Relaxed structures from a DFT study of a neutral C atom on Si's site in clean Si(001)-2×1

They can include metastable forms and reference structures, such as a clean host or a free molecule. Learned potentials proposed many of the starting structures, and made any amorphous part.

A slab (CH32Si223), relaxed in r2SCAN+rVV10 with the first 64 atoms held:
256
Lattice="15.3748 0 0 0 15.3748 0 0 0 32.5" pbc="T T F"
H 1.133 1.922 6
H 2.711 1.922 6
H 4.977 1.922 6
H 6.554 1.922 6
H 8.82 1.922 6
H 10.398 1.922 6
H 12.664 1.922 6
H 14.242 1.922 6
H 1.133 5.766 6
H 2.711 5.766 6
H 4.977 5.766 6
H 6.554 5.766 6
H 8.82 5.766 6
H 10.398 5.766 6
H 12.664 5.766 6
H 14.242 5.766 6
H 1.133 9.609 6
H 2.711 9.609 6
H 4.977 9.609 6
H 6.554 9.609 6
H 8.82 9.609 6
H 10.398 9.609 6
H 12.664 9.609 6
H 14.242 9.609 6
H 1.133 13.453 6
H 2.711 13.453 6
H 4.977 13.453 6
H 6.554 13.453 6
H 8.82 13.453 6
H 10.398 13.453 6
H 12.664 13.453 6
H 14.242 13.453 6
Si 0 1.922 6.968
Si 3.844 1.922 6.968
Si 7.687 1.922 6.968
Si 11.531 1.922 6.968
Si 0 5.766 6.968
Si 3.844 5.766 6.968
Si 7.687 5.766 6.968
Si 11.531 5.766 6.968
Si 0 9.609 6.968
Si 3.844 9.609 6.968
Si 7.687 9.609 6.968
Si 11.531 9.609 6.968
Si 0 13.453 6.968
Si 3.844 13.453 6.968
Si 7.687 13.453 6.968
Si 11.531 13.453 6.968
Si 0 0 8.327
Si 3.844 0 8.327
Si 7.687 0 8.327
Si 11.531 0 8.327
Si 0 3.844 8.327
Si 3.844 3.844 8.327
Si 7.687 3.844 8.327
Si 11.531 3.844 8.327
Si 0 7.687 8.327
Si 3.844 7.687 8.327
Si 7.687 7.687 8.327
Si 11.531 7.687 8.327
Si 0 11.531 8.327
Si 3.844 11.531 8.327
Si 7.687 11.531 8.327
Si 11.531 11.531 8.327
Si 1.92 0 9.681
Si 5.765 0 9.688
Si 9.61 -0.001 9.681
Si 13.454 -0.001 9.688
Si 1.921 3.844 9.68
Si 5.766 3.843 9.688
Si 9.61 3.844 9.68
Si 13.453 3.844 9.688
Si 1.921 7.688 9.681
Si 5.765 7.688 9.688
Si 9.609 7.687 9.68
Si 13.453 7.687 9.688
Si 1.921 11.532 9.681
Si 5.766 11.531 9.688
Si 9.61 11.532 9.68
Si 13.454 11.531 9.688
Si 1.92 1.922 11.035
Si 5.765 1.921 11.05
Si 9.611 1.922 11.035
Si 13.454 1.922 11.049
Si 1.92 5.766 11.036
Si 5.765 5.765 11.049
Si 9.611 5.765 11.035
Si 13.454 5.765 11.049
Si 1.919 9.61 11.035
Si 5.765 9.61 11.05
Si 9.61 9.61 11.035
Si 13.453 9.609 11.048
Si 1.917 13.453 11.038
Si 9.612 13.453 11.037
Si 5.765 13.453 11.05
Si 13.457 13.452 11.051
Si 0.007 1.922 12.403
Si 3.833 1.921 12.4
Si 7.697 1.921 12.399
Si 11.525 1.922 12.4
Si 0.008 5.765 12.404
Si 3.834 5.766 12.4
Si 7.697 5.765 12.399
Si 11.525 5.766 12.401
Si 0.006 9.61 12.403
Si 3.832 9.611 12.399
Si 7.697 9.61 12.399
Si 11.525 9.61 12.4
Si 0.007 13.451 12.412
Si 3.832 13.454 12.399
Si 7.697 13.452 12.401
Si 11.528 13.454 12.402
Si 0.015 0.004 13.767
Si 3.831 0 13.759
Si 7.707 0 13.758
Si 11.528 0.002 13.76
Si 0.007 3.843 13.764
Si 3.824 3.843 13.757
Si 7.698 3.842 13.758
Si 11.517 3.844 13.759
Si 0.016 7.688 13.761
Si 3.832 7.689 13.757
Si 7.706 7.688 13.756
Si 11.526 7.688 13.759
Si 0.005 11.525 13.772
Si 3.82 11.533 13.757
Si 7.697 11.53 13.761
Si 11.519 11.531 13.759
Si 5.769 0 15.085
Si 9.62 -0.001 15.142
Si 13.457 0.008 15.104
Si 1.917 3.84 15.148
Si 5.759 3.842 15.085
Si 9.608 3.843 15.142
Si 13.446 3.846 15.098
Si 1.925 7.686 15.147
Si 5.77 7.69 15.083
Si 9.617 7.689 15.141
Si 13.459 7.69 15.096
Si 5.754 11.533 15.083
Si 9.611 11.533 15.142
Si 13.443 11.528 15.107
Si 1.926 0 15.151
Si 1.916 11.523 15.155
Si 5.766 1.92 16.432
Si 5.765 5.767 16.427
Si 13.453 5.769 16.445
Si 5.759 9.613 16.428
Si 5.76 13.454 16.431
Si 13.446 13.458 16.449
Si 1.928 1.922 16.525
Si 9.618 1.92 16.51
Si 13.452 1.932 16.458
Si 1.921 5.764 16.515
Si 9.613 5.767 16.509
Si 1.929 9.598 16.53
Si 9.617 9.612 16.51
Si 13.451 9.602 16.458
Si 1.907 13.449 16.517
Si 9.614 13.454 16.514
Si 3.895 1.92 17.844
Si 7.654 1.914 17.817
Si 15.343 1.924 17.849
Si 3.887 5.759 17.827
Si 7.648 5.769 17.818
Si 11.568 5.774 17.84
Si 15.337 5.764 17.84
Si 7.647 9.628 17.808
Si 15.34 9.605 17.849
Si 3.873 13.442 17.821
Si 7.647 13.455 17.821
Si 11.564 1.934 17.855
Si 3.896 9.583 17.852
Si 11.563 9.601 17.855
Si 11.567 13.463 17.851
Si 15.323 13.453 17.85
Si 11.551 0.013 19.217
Si 15.273 0.003 19.21
Si 7.665 3.838 19.162
Si 15.363 3.849 19.207
Si 3.95 3.852 19.197
Si 11.613 3.866 19.21
Si 3.906 7.65 19.22
Si 7.598 7.708 19.151
Si 11.549 7.677 19.226
Si 15.305 7.68 19.204
Si 3.92 11.522 19.181
Si 7.653 11.539 19.18
Si 11.615 11.533 19.201
Si 15.331 11.528 19.209
Si 3.863 15.357 19.182
Si 7.598 15.371 19.18
Si 9.555 0.038 20.444
Si 1.984 3.847 20.441
Si 9.623 3.921 20.434
Si 1.911 7.663 20.442
Si 9.53 7.738 20.432
Si 1.951 11.524 20.429
Si 9.636 11.573 20.422
Si 1.881 15.363 20.429
Si 5.79 11.524 20.643
Si 5.723 15.341 20.641
Si 13.406 0.012 20.702
Si 5.835 3.847 20.659
Si 13.496 3.842 20.667
Si 5.792 7.64 20.684
Si 13.431 7.689 20.673
Si 13.472 11.525 20.693
Si 1.914 1.913 21.755
Si 9.572 1.988 21.754
Si 2.034 5.756 21.801
Si 9.443 5.846 21.804
Si 1.925 9.598 21.754
Si 9.59 9.666 21.764
Si 1.913 13.443 21.767
Si 9.596 13.488 21.766
Si 5.731 1.894 22.008
Si 5.755 9.597 22.025
Si 13.427 1.949 22.107
Si 6.101 5.725 22.115
Si 13.484 5.761 22.052
Si 13.445 9.593 22.101
Si 5.757 13.429 22.06
Si 13.435 13.452 22.094
C 7.877 5.686 22.995
Si 11.403 5.683 23.237
Si 0.115 1.826 23.316
Si 7.721 1.859 23.266
Si 3.732 2.004 23.286
Si 11.353 2.079 23.315
Si 3.943 5.646 23.331
Si 0.165 5.866 23.317
Si 7.744 9.339 23.276
Si 0.128 9.488 23.313
Si 3.741 9.697 23.281
Si 11.39 9.713 23.326
Si 3.73 13.323 23.306
Si 11.392 13.344 23.327
Si 7.79 13.473 23.29
Si 0.105 13.553 23.322
Si 8.52 4.037 23.731
Si 10.514 0.017 24.033
Si 1.041 3.844 24.05
Si 2.939 7.64 24.03
Si 10.48 7.645 23.971
Si 1 11.523 24.046
Si 2.855 15.354 24.042
Si 8.647 11.365 24.052
Si 8.17 7.204 24.342
Si 8.294 0.005 24.693
Si 3.277 3.828 24.743
Si 10.673 3.947 24.678
Si 0.634 0.001 24.765
Si 0.71 7.675 24.765
Si 3.225 11.503 24.757
Si 10.869 11.513 24.784

A slab (CH32Si223), relaxed in r2SCAN+rVV10 with the first 64 atoms held:
256
Lattice="15.3748 0 0 0 15.3748 0 0 0 32.5" pbc="T T F"
H 1.133 1.922 6
H 2.711 1.922 6
H 4.977 1.922 6
H 6.554 1.922 6
H 8.82 1.922 6
H 10.398 1.922 6
H 12.664 1.922 6
H 14.242 1.922 6
H 1.133 5.766 6
H 2.711 5.766 6
H 4.977 5.766 6
H 6.554 5.766 6
H 8.82 5.766 6
H 10.398 5.766 6
H 12.664 5.766 6
H 14.242 5.766 6
H 1.133 9.609 6
H 2.711 9.609 6
H 4.977 9.609 6
H 6.554 9.609 6
H 8.82 9.609 6
H 10.398 9.609 6
H 12.664 9.609 6
H 14.242 9.609 6
H 1.133 13.453 6
H 2.711 13.453 6
H 4.977 13.453 6
H 6.554 13.453 6
H 8.82 13.453 6
H 10.398 13.453 6
H 12.664 13.453 6
H 14.242 13.453 6
Si 0 1.922 6.968
Si 3.844 1.922 6.968
Si 7.687 1.922 6.968
Si 11.531 1.922 6.968
Si 0 5.766 6.968
Si 3.844 5.766 6.968
Si 7.687 5.766 6.968
Si 11.531 5.766 6.968
Si 0 9.609 6.968
Si 3.844 9.609 6.968
Si 7.687 9.609 6.968
Si 11.531 9.609 6.968
Si 0 13.453 6.968
Si 3.844 13.453 6.968
Si 7.687 13.453 6.968
Si 11.531 13.453 6.968
Si 0 0 8.327
Si 3.844 0 8.327
Si 7.687 0 8.327
Si 11.531 0 8.327
Si 0 3.844 8.327
Si 3.844 3.844 8.327
Si 7.687 3.844 8.327
Si 11.531 3.844 8.327
Si 0 7.687 8.327
Si 3.844 7.687 8.327
Si 7.687 7.687 8.327
Si 11.531 7.687 8.327
Si 0 11.531 8.327
Si 3.844 11.531 8.327
Si 7.687 11.531 8.327
Si 11.531 11.531 8.327
Si 1.922 -0.001 9.68
Si 5.766 -0.001 9.689
Si 9.61 -0.001 9.68
Si 1.921 3.843 9.68
Si 5.765 3.843 9.688
Si 9.609 3.843 9.68
Si 13.453 3.843 9.688
Si 1.922 7.688 9.68
Si 5.766 7.688 9.688
Si 9.61 7.688 9.68
Si 13.453 7.688 9.688
Si 1.922 11.532 9.68
Si 5.765 11.532 9.689
Si 9.609 11.532 9.68
Si 13.453 11.534 9.69
Si 13.453 15.371 9.69
Si 1.921 1.921 11.034
Si 9.609 1.921 11.034
Si 13.453 1.92 11.048
Si 1.921 5.766 11.033
Si 5.766 5.766 11.049
Si 9.61 5.766 11.033
Si 13.453 5.766 11.049
Si 1.922 9.61 11.034
Si 9.61 9.61 11.034
Si 13.453 9.611 11.048
Si 1.922 13.453 11.035
Si 9.609 13.453 11.035
Si 5.766 1.921 11.05
Si 5.766 9.61 11.05
Si 5.766 13.453 11.053
Si 13.453 13.453 11.061
Si 0.008 1.919 12.399
Si 3.834 1.921 12.4
Si 7.697 1.92 12.4
Si 11.523 1.92 12.399
Si 0.009 5.766 12.4
Si 3.834 5.765 12.399
Si 7.697 5.766 12.399
Si 11.522 5.765 12.4
Si 0.008 9.611 12.399
Si 3.834 9.611 12.4
Si 7.697 9.61 12.4
Si 11.523 9.612 12.399
Si 0.015 13.454 12.409
Si 3.833 13.453 12.404
Si 7.698 13.453 12.404
Si 11.516 13.452 12.409
Si 0.014 0.004 13.768
Si 3.823 0.001 13.761
Si 7.699 0.001 13.764
Si 11.508 0.004 13.765
Si 0.017 3.841 13.755
Si 3.833 3.844 13.758
Si 7.707 3.843 13.756
Si 11.523 3.841 13.756
Si 0.008 7.69 13.756
Si 3.824 7.688 13.756
Si 7.698 7.688 13.758
Si 11.514 7.69 13.755
Si 0.023 11.527 13.765
Si 3.832 11.53 13.764
Si 7.708 11.53 13.761
Si 11.517 11.527 13.768
Si 5.759 0.002 15.088
Si 1.924 3.842 15.143
Si 5.772 3.844 15.083
Si 9.616 3.841 15.143
Si 13.459 3.842 15.086
Si 1.915 7.69 15.143
Si 5.759 7.687 15.084
Si 9.607 7.689 15.143
Si 13.447 7.69 15.086
Si 5.773 11.529 15.088
Si 13.46 11.535 15.089
Si 13.446 15.371 15.089
Si 1.922 0.01 15.161
Si 9.601 0.007 15.161
Si 1.93 11.524 15.161
Si 9.609 11.521 15.161
Si 5.765 1.925 16.434
Si 13.453 1.918 16.43
Si 5.765 5.766 16.428
Si 13.453 5.766 16.429
Si 5.766 9.607 16.434
Si 13.453 9.614 16.43
Si 5.765 13.453 16.43
Si 13.453 13.453 16.443
Si 1.934 1.938 16.538
Si 9.599 1.935 16.536
Si 1.912 5.766 16.505
Si 9.619 5.765 16.505
Si 1.933 9.596 16.536
Si 9.597 9.593 16.538
Si 1.913 13.454 16.521
Si 9.618 13.451 16.521
Si 11.577 1.918 17.834
Si 15.329 1.918 17.833
Si 3.875 5.768 17.812
Si 7.656 5.763 17.812
Si 11.577 5.764 17.83
Si 15.329 5.767 17.83
Si 11.577 9.613 17.833
Si 15.329 9.613 17.834
Si 3.882 13.454 17.822
Si 7.649 13.452 17.822
Si 7.623 1.941 17.856
Si 3.91 1.952 17.86
Si 3.908 9.59 17.856
Si 7.621 9.579 17.86
Si 11.579 13.448 17.851
Si 15.326 13.458 17.851
Si 3.929 0.004 19.174
Si 11.629 0.003 19.202
Si 15.335 0.009 19.213
Si 11.577 3.84 19.187
Si 15.277 3.839 19.181
Si 3.912 3.894 19.224
Si 7.567 3.882 19.211
Si 3.964 7.649 19.212
Si 7.619 7.637 19.224
Si 11.629 7.692 19.181
Si 15.329 7.691 19.187
Si 3.872 11.534 19.181
Si 7.601 11.527 19.174
Si 11.571 11.522 19.213
Si 15.277 11.528 19.202
Si 7.659 15.372 19.18
Si 1.963 0.014 20.423
Si 1.888 3.846 20.387
Si 9.573 3.822 20.383
Si 1.958 7.71 20.383
Si 9.643 7.686 20.387
Si 1.885 11.545 20.419
Si 9.567 11.517 20.423
Si 9.646 15.361 20.419
Si 5.796 0.029 20.633
Si 5.735 11.502 20.633
Si 13.482 0.016 20.705
Si 13.423 3.844 20.677
Si 13.483 7.687 20.678
Si 13.424 11.515 20.706
Si 5.74 4.095 20.774
Si 5.791 7.436 20.774
Si 9.6 1.914 21.74
Si 1.998 5.778 21.678
Si 9.532 5.753 21.678
Si 1.93 9.618 21.74
Si 1.95 1.944 21.753
Si 9.581 9.587 21.752
Si 9.605 13.44 21.754
Si 1.925 13.467 21.754
C 5.765 5.766 21.904
Si 5.765 1.995 22.006
Si 5.766 9.536 22.006
Si 5.766 13.453 22.042
Si 13.455 1.95 22.12
Si 13.453 5.765 22.074
Si 13.451 9.581 22.12
Si 13.453 13.453 22.093
Si 7.486 5.706 22.958
Si 4.045 5.825 22.958
Si 3.789 1.771 23.28
Si 11.378 1.831 23.333
Si 7.762 2.038 23.258
Si 0.162 2.07 23.322
Si 0.191 5.678 23.257
Si 11.34 5.853 23.257
Si 3.769 9.493 23.257
Si 11.368 9.461 23.322
Si 0.153 9.7 23.334
Si 7.742 9.759 23.28
Si 0.125 13.36 23.316
Si 7.789 13.366 23.288
Si 3.742 13.54 23.287
Si 11.405 13.545 23.315
Si 3.057 3.877 23.869
Si 8.473 7.654 23.87
Si 1.023 0.02 24.037
Si 8.646 0.028 24.042
Si 10.393 3.866 23.977
Si 1.136 7.665 23.978
Si 2.885 11.503 24.041
Si 10.508 11.511 24.036
Si 8.105 3.976 24.561
Si 3.424 7.555 24.56
Si 0.849 3.909 24.71
Si 10.681 7.621 24.709
Si 0.667 11.535 24.764
Si 8.283 11.548 24.756
Si 3.249 15.357 24.756
Si 10.865 15.371 24.762

A slab (CH32Si223), relaxed in r2SCAN+rVV10 with the first 64 atoms held:
256
Lattice="15.3748 0 0 0 15.3748 0 0 0 32.5" pbc="T T F"
H 1.133 1.922 6
H 2.711 1.922 6
H 4.977 1.922 6
H 6.554 1.922 6
H 8.82 1.922 6
H 10.398 1.922 6
H 12.664 1.922 6
H 14.242 1.922 6
H 1.133 5.766 6
H 2.711 5.766 6
H 4.977 5.766 6
H 6.554 5.766 6
H 8.82 5.766 6
H 10.398 5.766 6
H 12.664 5.766 6
H 14.242 5.766 6
H 1.133 9.609 6
H 2.711 9.609 6
H 4.977 9.609 6
H 6.554 9.609 6
H 8.82 9.609 6
H 10.398 9.609 6
H 12.664 9.609 6
H 14.242 9.609 6
H 1.133 13.453 6
H 2.711 13.453 6
H 4.977 13.453 6
H 6.554 13.453 6
H 8.82 13.453 6
H 10.398 13.453 6
H 12.664 13.453 6
H 14.242 13.453 6
Si 0 1.922 6.968
Si 3.844 1.922 6.968
Si 7.687 1.922 6.968
Si 11.531 1.922 6.968
Si 0 5.766 6.968
Si 3.844 5.766 6.968
Si 7.687 5.766 6.968
Si 11.531 5.766 6.968
Si 0 9.609 6.968
Si 3.844 9.609 6.968
Si 7.687 9.609 6.968
Si 11.531 9.609 6.968
Si 0 13.453 6.968
Si 3.844 13.453 6.968
Si 7.687 13.453 6.968
Si 11.531 13.453 6.968
Si 0 0 8.327
Si 3.844 0 8.327
Si 7.687 0 8.327
Si 11.531 0 8.327
Si 0 3.844 8.327
Si 3.844 3.844 8.327
Si 7.687 3.844 8.327
Si 11.531 3.844 8.327
Si 0 7.687 8.327
Si 3.844 7.687 8.327
Si 7.687 7.687 8.327
Si 11.531 7.687 8.327
Si 0 11.531 8.327
Si 3.844 11.531 8.327
Si 7.687 11.531 8.327
Si 11.531 11.531 8.327
Si 1.922 -0.001 9.68
Si 5.765 -0.001 9.689
Si 9.609 -0.001 9.68
Si 1.922 3.843 9.68
Si 5.766 3.843 9.688
Si 9.61 3.843 9.68
Si 13.453 3.843 9.688
Si 1.921 7.688 9.68
Si 5.765 7.688 9.688
Si 9.609 7.688 9.68
Si 13.453 7.688 9.688
Si 1.922 11.532 9.68
Si 5.766 11.532 9.689
Si 9.61 11.532 9.68
Si 13.453 11.534 9.69
Si 13.453 15.372 9.69
Si 1.922 1.921 11.034
Si 9.61 1.921 11.034
Si 13.453 1.92 11.048
Si 1.921 5.766 11.033
Si 5.766 5.766 11.049
Si 9.61 5.765 11.033
Si 13.453 5.766 11.049
Si 1.921 9.61 11.034
Si 9.609 9.61 11.034
Si 13.453 9.611 11.048
Si 1.922 13.453 11.036
Si 9.609 13.453 11.036
Si 5.766 1.921 11.05
Si 5.766 9.61 11.05
Si 5.766 13.453 11.053
Si 13.453 13.453 11.06
Si 0.008 1.92 12.399
Si 3.834 1.921 12.4
Si 7.697 1.921 12.4
Si 11.523 1.92 12.399
Si 0.009 5.765 12.4
Si 3.834 5.766 12.399
Si 7.697 5.765 12.399
Si 11.522 5.766 12.4
Si 0.008 9.611 12.399
Si 3.834 9.61 12.4
Si 7.697 9.61 12.4
Si 11.523 9.611 12.399
Si 0.015 13.452 12.409
Si 3.833 13.454 12.404
Si 7.698 13.452 12.404
Si 11.516 13.454 12.409
Si 0.023 0.003 13.765
Si 3.832 0.001 13.764
Si 7.708 0 13.761
Si 11.517 0.005 13.768
Si 0.008 3.841 13.756
Si 3.824 3.844 13.756
Si 7.698 3.843 13.758
Si 11.514 3.842 13.755
Si 0.017 7.689 13.755
Si 3.833 7.688 13.758
Si 7.707 7.687 13.756
Si 11.523 7.69 13.756
Si 0.014 11.526 13.768
Si 3.823 11.531 13.761
Si 7.699 11.53 13.764
Si 11.508 11.528 13.765
Si 5.772 0.002 15.088
Si 1.915 3.841 15.143
Si 5.759 3.844 15.084
Si 9.607 3.842 15.143
Si 13.447 3.842 15.086
Si 1.924 7.689 15.143
Si 5.772 7.687 15.084
Si 9.616 7.69 15.143
Si 13.459 7.69 15.086
Si 5.759 11.529 15.088
Si 13.446 11.535 15.089
Si 13.46 15.371 15.089
Si 1.93 0.007 15.161
Si 9.609 0.01 15.161
Si 1.922 11.521 15.161
Si 9.601 11.524 15.161
Si 5.766 1.925 16.434
Si 13.453 1.918 16.43
Si 5.765 5.766 16.428
Si 13.453 5.766 16.429
Si 5.765 9.607 16.434
Si 13.453 9.614 16.43
Si 5.765 13.453 16.43
Si 13.453 13.453 16.443
Si 1.933 1.935 16.536
Si 9.597 1.938 16.538
Si 1.912 5.765 16.505
Si 9.619 5.766 16.505
Si 1.934 9.593 16.538
Si 9.598 9.596 16.536
Si 1.913 13.451 16.521
Si 9.618 13.454 16.521
Si 11.577 1.917 17.832
Si 15.329 1.919 17.833
Si 3.875 5.763 17.813
Si 7.656 5.768 17.813
Si 11.577 5.766 17.83
Si 15.329 5.765 17.83
Si 11.577 9.612 17.833
Si 15.329 9.614 17.832
Si 3.881 13.451 17.823
Si 7.649 13.455 17.822
Si 3.908 1.94 17.856
Si 7.621 1.953 17.86
Si 3.91 9.579 17.86
Si 7.623 9.591 17.856
Si 15.326 13.449 17.851
Si 11.579 13.457 17.851
Si 7.601 0.004 19.174
Si 11.571 0.009 19.212
Si 15.277 0.003 19.202
Si 11.629 3.838 19.181
Si 15.329 3.84 19.187
Si 3.964 3.882 19.212
Si 7.619 3.894 19.224
Si 3.912 7.637 19.224
Si 7.567 7.649 19.212
Si 11.577 7.691 19.187
Si 15.277 7.693 19.181
Si 3.929 11.527 19.174
Si 7.658 11.534 19.18
Si 11.629 11.528 19.202
Si 15.335 11.522 19.212
Si 3.873 15.372 19.181
Si 9.568 0.014 20.423
Si 1.959 3.822 20.383
Si 9.643 3.844 20.387
Si 1.887 7.687 20.387
Si 9.573 7.709 20.383
Si 1.963 11.517 20.423
Si 9.646 11.544 20.419
Si 1.885 15.362 20.419
Si 5.735 0.028 20.633
Si 5.796 11.503 20.633
Si 13.424 0.016 20.705
Si 13.483 3.844 20.677
Si 13.424 7.686 20.677
Si 13.483 11.515 20.705
Si 5.791 4.095 20.774
Si 5.74 7.436 20.775
Si 1.931 1.915 21.741
Si 1.998 5.754 21.678
Si 9.533 5.777 21.678
Si 9.601 9.617 21.74
Si 9.581 1.943 21.753
Si 1.948 9.588 21.754
Si 1.925 13.44 21.753
Si 9.605 13.465 21.753
C 5.766 5.766 21.904
Si 5.766 1.994 22.006
Si 5.765 9.537 22.008
Si 5.766 13.453 22.042
Si 13.451 1.95 22.12
Si 13.453 5.765 22.074
Si 13.455 9.58 22.12
Si 13.453 13.453 22.092
Si 4.045 5.706 22.959
Si 7.487 5.823 22.958
Si 0.153 1.83 23.334
Si 7.742 1.77 23.28
Si 3.77 2.039 23.258
Si 11.369 2.072 23.322
Si 11.34 5.68 23.257
Si 0.191 5.851 23.257
Si 0.161 9.459 23.324
Si 7.762 9.494 23.259
Si 11.379 9.701 23.333
Si 3.788 9.761 23.28
Si 3.741 13.366 23.287
Si 11.405 13.362 23.313
Si 0.125 13.544 23.315
Si 7.79 13.539 23.289
Si 8.474 3.876 23.87
Si 3.055 7.654 23.869
Si 2.885 0.029 24.041
Si 10.508 0.022 24.036
Si 1.139 3.864 23.976
Si 10.396 7.667 23.979
Si 1.021 11.509 24.038
Si 8.649 11.502 24.044
Si 3.426 3.976 24.563
Si 8.108 7.555 24.559
Si 10.682 3.911 24.71
Si 0.848 7.619 24.712
Si 3.247 11.549 24.755
Si 10.869 11.537 24.761
Si 0.667 15.369 24.763
Si 8.283 15.357 24.757
